Relaxed point defects in SiV2Tc2 (I4/mmm)

Each is one defect in a periodic cell, named by the atoms that it adds and removes. Nearby atoms may have rearranged, and its site needn't be the most stable one. Unless it was free, the lattice is the bulk crystal's, which may come from another functional.

One V vacancy (Si12Tc24V23), relaxed in r2SCAN:
59
Lattice="-3.0025 9.0074 0 -4.5037 -4.5037 7.3181 4.5037 4.5037 7.3181" pbc="T T T"
Tc -1.498 1.5 1.484
Tc -1.501 4.504 1.48
Tc -1.504 7.508 1.484
V -2.999 3.004 2.893
V 0.001 3.004 2.893
V -3.004 6.004 2.893
V -0.004 6.003 2.893
Tc 0 0 3.019
V -1.471 1.474 4.525
V 1.471 1.472 4.524
V -4.502 4.506 4.457
V -1.501 4.504 4.457
V 1.499 4.501 4.457
V -4.473 7.535 4.524
V -1.531 7.533 4.525
Tc -3 -2.999 5.868
Tc -2.987 0.004 5.884
Tc -2.999 3.006 5.867
Tc -0.003 2.988 5.885
Tc -3 6.019 5.885
Tc -0.004 6.002 5.867
Tc -0.016 9.004 5.884
Tc -0.002 12.006 5.868
Si -4.508 -1.51 7.334
Si -1.545 -1.541 7.344
Si -4.505 1.51 7.337
Si -1.548 1.547 7.347
Si -4.52 4.503 7.337
Si 1.517 4.504 7.337
Si -1.454 7.46 7.347
Si 1.503 7.497 7.337
Si -1.457 10.548 7.344
Si 1.506 10.518 7.334
Si -1.501 4.504 7.353
Tc 0 0 8.694
Tc -3.01 -3.007 8.808
Tc -2.997 -0.006 8.797
Tc -3.015 3.012 8.808
Tc 0.008 2.992 8.799
Tc -3.011 6.015 8.799
Tc 0.012 5.995 8.808
Tc -0.006 9.013 8.797
Tc 0.007 12.014 8.808
V -1.502 -1.5 10.2
V -1.497 1.493 10.188
V -4.512 4.509 10.216
V -1.501 4.504 10.205
V 1.509 4.498 10.216
V -1.505 7.514 10.188
V -1.5 10.507 10.2
V 0 0 11.752
V -3.005 3.003 11.779
V 0.003 3.003 11.775
V -3.005 6.004 11.775
V 0.003 6.004 11.779
Tc -1.502 1.502 13.178
Tc -1.501 4.504 13.176
Tc -1.5 7.505 13.178
Si 0 0 14.633

One Tc vacancy (Si12Tc23V24), relaxed in r2SCAN:
59
Lattice="-3.0025 9.0074 0 -4.5037 -4.5037 7.3181 4.5037 4.5037 7.3181" pbc="T T T"
Tc -1.502 1.502 1.477
Tc -1.501 4.504 1.464
Tc -1.5 7.505 1.477
V 0 0 2.881
V -2.998 3.007 2.878
V 0 2.992 2.884
V -3.002 6.015 2.884
V -0.005 6.001 2.878
V -4.498 4.509 4.445
V -1.501 4.504 4.445
V 1.496 4.499 4.445
V -1.462 -1.462 4.498
V -1.463 1.467 4.496
V 1.462 1.462 4.498
V -1.539 7.54 4.496
Tc -3 3.009 5.849
Tc -0.002 5.998 5.849
Tc -3.003 -3 5.85
Tc -2.983 0.005 5.869
Tc -0.001 2.981 5.869
Tc -3.002 6.026 5.869
Tc -0.02 9.003 5.869
Tc 0.001 12.008 5.85
Si -4.504 -1.515 7.325
Si -1.55 -1.546 7.336
Si -4.505 1.518 7.328
Si -1.549 1.549 7.337
Si -4.521 4.505 7.326
Si -1.501 4.504 7.336
Si 1.519 4.502 7.326
Si -1.453 7.459 7.337
Si 1.503 7.49 7.328
Si 1.502 10.522 7.325
Si -1.452 10.554 7.336
Tc 0 0 8.701
Tc -3.007 -3.004 8.802
Tc -2.992 0 8.785
Tc -3.011 3.014 8.797
Tc 0.004 2.989 8.788
Tc -3.007 6.019 8.788
Tc 0.008 5.993 8.797
Tc -0.01 9.008 8.785
Tc 0.005 12.011 8.802
V -1.502 -1.5 10.187
V -1.498 1.495 10.177
V -4.523 4.508 10.207
V -1.501 4.504 10.193
V 1.52 4.5 10.207
V -1.504 7.512 10.177
V -1.501 10.507 10.187
V 0 0 11.739
V -3.007 3.006 11.769
V 0.004 3.007 11.764
V -3.006 6 11.764
V 0.005 6.002 11.769
Tc -1.501 1.499 13.163
Tc -1.501 4.504 13.16
Tc -1.502 7.508 13.163
Si 0 0 14.633

One Si vacancy (Si11Tc24V24), relaxed in r2SCAN:
59
Lattice="-3.0025 9.0074 0 -4.5037 -4.5037 7.3181 4.5037 4.5037 7.3181" pbc="T T T"
Tc -1.509 1.509 1.495
Tc -1.501 4.504 1.476
Tc -1.493 7.499 1.495
V 0 0 2.861
V -2.991 2.992 2.861
V -0.001 2.994 2.862
V -3.002 6.013 2.862
V -0.011 6.015 2.861
V -1.501 4.504 4.45
V -1.51 -1.509 4.457
V -1.5 1.5 4.451
V 1.51 1.509 4.457
V -4.514 4.505 4.456
V 1.511 4.503 4.456
V -1.503 7.507 4.451
Tc -2.995 -2.993 5.823
Tc -3.005 0.006 5.843
Tc 0 0 5.844
Tc -3.001 3.011 5.841
Tc -0.004 3.003 5.841
Tc -2.999 6.004 5.841
Tc -0.001 5.996 5.841
Tc 0.002 9.001 5.843
Tc -0.007 12.001 5.823
Si -4.505 -1.557 7.318
Si -1.501 -1.498 7.318
Si -4.498 1.493 7.318
Si -1.509 1.51 7.318
Si -4.562 4.506 7.318
Si -1.501 4.504 7.318
Si 1.56 4.501 7.318
Si -1.494 7.497 7.318
Si 1.496 7.515 7.318
Si -1.502 10.505 7.318
Si 1.503 10.564 7.318
Tc -2.995 -2.993 8.813
Tc -3.005 0.006 8.793
Tc 0 0 8.792
Tc -3.001 3.011 8.795
Tc -0.004 3.003 8.795
Tc -2.999 6.004 8.795
Tc -0.001 5.996 8.795
Tc 0.002 9.001 8.793
Tc -0.007 12.001 8.813
V -1.51 -1.509 10.179
V -1.5 1.5 10.186
V 1.51 1.509 10.179
V -4.514 4.505 10.181
V -1.501 4.504 10.186
V 1.511 4.503 10.181
V -1.503 7.507 10.186
V 0 0 11.775
V -2.991 2.992 11.775
V -0.001 2.994 11.774
V -3.002 6.013 11.774
V -0.011 6.015 11.775
Tc -1.509 1.509 13.141
Tc -1.493 7.499 13.141
Tc -1.501 4.504 13.16
